Relaxed structures: Al0.875Ga0.125P/Al0.25Ga0.75P on AlP(110)

Each layer is strained to the substrate's lattice, and an alloy is one quasirandom cell.

A superlattice of the two layers (Al36Ga28P64), relaxed in r2SCAN:
128
Lattice="7.7259 0 0 0 10.926 0 0 0 30.8096" pbc="T T T"
P 1.931 4.096 0.97
P 5.793 4.096 0.97
Al 3.862 5.459 0.967
Al 7.725 5.459 0.968
P 1.931 9.56 0.968
P 5.794 9.561 0.968
Al 0 10.922 0.967
Al 3.862 10.922 0.968
P 3.863 1.363 2.897
P 7.725 1.363 2.897
Al 1.931 2.727 2.899
Al 5.794 2.727 2.898
P -0.001 6.829 2.897
P 3.862 6.827 2.896
Al 1.932 8.194 2.895
Al 5.792 8.192 2.896
Al 0 -0.001 4.828
P 1.931 4.098 4.827
P 5.794 4.096 4.825
Al 3.864 5.462 4.826
Al 7.724 5.462 4.826
P 1.93 9.559 4.825
P 5.796 9.559 4.825
Ga 3.864 10.922 4.829
P 0 1.365 6.755
P 3.863 1.365 6.757
Al 1.931 2.729 6.754
Al 5.794 2.729 6.753
P 0.001 6.829 6.755
P 3.861 6.827 6.755
Al 1.933 8.195 6.755
Ga 5.793 8.194 6.754
P 1.932 4.096 8.683
P 5.793 4.095 8.684
Al 3.864 5.462 8.684
Al 7.725 5.462 8.685
P 1.931 9.559 8.684
P 5.794 9.56 8.686
Al 0 10.923 8.683
Al 3.863 10.922 8.684
P -0.001 1.363 10.613
P 3.864 1.364 10.613
Al 1.932 2.729 10.615
Al 5.795 2.729 10.614
P 0 6.829 10.616
P 3.863 6.828 10.614
Al 1.933 8.194 10.614
Al 5.793 8.192 10.614
Al 0.002 0 12.544
P 1.932 4.098 12.543
P 5.794 4.096 12.541
Al 3.865 5.462 12.543
Al 7.725 5.462 12.544
P 1.932 9.559 12.543
P 5.797 9.559 12.542
Ga 3.866 10.923 12.546
P 0 1.368 14.472
P 3.865 1.369 14.472
Al 1.932 2.731 14.471
Al 5.796 2.732 14.469
P 0.001 6.833 14.469
P 3.862 6.83 14.469
Al 1.934 8.196 14.473
Ga 5.792 8.195 14.473
P 1.932 4.102 16.396
P 5.794 4.098 16.396
Ga 3.866 5.467 16.396
Ga 7.723 5.466 16.396
P 1.933 9.561 16.397
P 5.798 9.56 16.396
Al 0.003 10.925 16.397
Ga 3.868 10.922 16.395
P 0 1.369 18.32
P 3.864 1.369 18.319
Al 1.932 2.731 18.321
Al 5.795 2.731 18.322
P 0 6.833 18.321
P 3.862 6.831 18.323
Al 1.933 8.194 18.321
Ga 5.792 8.192 18.32
Ga 3.863 -0.001 20.245
Ga 7.725 0 20.247
P 1.932 4.103 20.242
P 5.793 4.101 20.244
Ga 3.865 5.465 20.247
Ga 7.724 5.465 20.246
P 1.931 9.563 20.243
P 5.794 9.562 20.242
P 3.864 1.371 22.164
P 7.724 1.371 22.166
Ga 1.931 2.735 22.163
Ga 5.793 2.734 22.163
P 3.863 6.834 22.164
P 7.725 6.835 22.164
Ga 1.932 8.194 22.163
Ga 5.792 8.193 22.163
P 1.931 4.102 24.087
P 5.794 4.1 24.087
Ga 3.864 5.465 24.083
Ga 7.723 5.465 24.082
P 1.932 9.562 24.086
P 5.795 9.561 24.085
Al 0.001 10.924 24.086
Ga 3.865 10.923 24.083
P 0 1.368 26.01
P 3.863 1.368 26.009
Al 1.931 2.729 26.01
Al 5.794 2.729 26.01
P -0.001 6.832 26.008
P 3.862 6.829 26.01
Al 1.932 8.192 26.008
Ga 5.792 8.192 26.009
P 1.931 4.102 27.93
P 5.793 4.101 27.931
Ga 3.864 5.464 27.934
Ga 7.724 5.464 27.933
P 1.931 9.563 27.931
P 5.793 9.562 27.931
Ga 3.863 10.925 27.935
Ga 7.725 10.924 27.937
Ga 1.93 2.732 29.85
Ga 1.931 8.192 29.849
Ga 5.793 8.192 29.849
P 3.863 1.368 29.856
P 7.725 1.368 29.856
Ga 5.794 2.731 29.851
P 3.862 6.83 29.855
P 7.725 6.83 29.855
